Relaxed structures: Fm-3m TiN(100) on Pm-3m BaZrO3(100)

2 cells of TiN(100) on 1 of BaZrO3(100), with [010] along [010]; the film is strained by −0.9% and −0.9% in the plane and +0.5% along its normal. The learned potential PET-MAD placed the film on the substrate, for up to three pairs of terminations. DFT then relaxed up to 6 Å on each side of the interface, with the rest of the substrate held and the rest of the film rigid, and the same atoms of each slab alone.

The strained slab of Fm-3m TiN(100) alone (12 N and 12 Ti atoms), relaxed in r2SCAN+rVV10:
24
Lattice="4.1947 0 0 0 4.1947 0 0 0 24" pbc="T T F"
N 0.006 0.004 6.651
N 2.104 2.102 6.651
Ti 2.104 0.004 6.82
Ti 0.006 2.102 6.82
N 2.103 0.004 8.797
N 0.006 2.102 8.798
Ti 0.006 0.004 8.863
Ti 2.104 2.102 8.863
Ti 2.104 0.004 10.915
Ti 0.006 2.102 10.915
N 0.006 0.005 10.974
N 2.104 2.102 10.974
N 2.105 0.004 13.047
N 0.007 2.101 13.047
Ti 0.006 0.005 13.078
Ti 2.103 2.102 13.078
N 0.007 0.003 15.184
Ti 2.103 0.003 15.164
Ti 0.005 2.1 15.164
N 2.104 2.1 15.184
Ti 0.008 0.002 17.174
Ti 2.105 2.099 17.174
N 2.106 0.005 17.366
N 0.008 2.102 17.366

The interface (5 Ba, 12 N, 15 O, 12 Ti and 5 Zr atoms), relaxed in r2SCAN+rVV10:
49
Lattice="4.1947 0 0 0 4.1947 0 0 0 44.8" pbc="T T F"
O 0.002 2.095 6.502
Zr 2.095 2.093 6.53
O 2.101 4.192 6.503
Ba 4.193 4.192 8.437
O 2.1 2.096 8.513
O 0.001 2.095 10.623
Zr 2.095 2.096 10.633
O 2.1 4.194 10.625
Ba 0 0 12.708
O 2.097 2.097 12.708
O 2.097 0 14.805
O 0 2.097 14.805
Zr 2.097 2.097 14.805
Ba 0 0 16.902
O 2.097 2.097 16.902
O 2.097 0 19
O 0 2.097 19
Zr 2.097 2.097 19
Ba 0 0 21.059
O 2.097 2.098 21.093
O 2.096 0.001 23.166
Zr 2.097 2.098 23.22
O 4.194 2.098 23.166
Ba 0.001 4.194 25.044
O 2.094 2.101 25.302
Ti 2.092 2.103 27.539
N 2.092 0.005 27.592
N 4.189 2.103 27.592
Ti 4.189 0.006 27.898
N 2.092 2.103 29.71
Ti 2.092 0.006 29.806
N 4.189 0.006 29.81
Ti 4.189 2.103 29.806
N 2.092 0.006 31.93
Ti 4.189 0.006 31.878
Ti 2.092 2.103 31.863
N 4.189 2.103 31.93
Ti 2.091 0.006 34.037
N 4.19 0.005 34.007
N 2.093 2.103 34.007
Ti 4.189 2.104 34.037
N 2.092 0.004 36.144
Ti 4.188 0.004 36.123
Ti 2.091 2.101 36.123
N 4.19 2.101 36.144
Ti 2.093 0.004 38.133
Ti 4.19 2.101 38.133
N 4.191 0.006 38.326
N 2.094 2.103 38.326
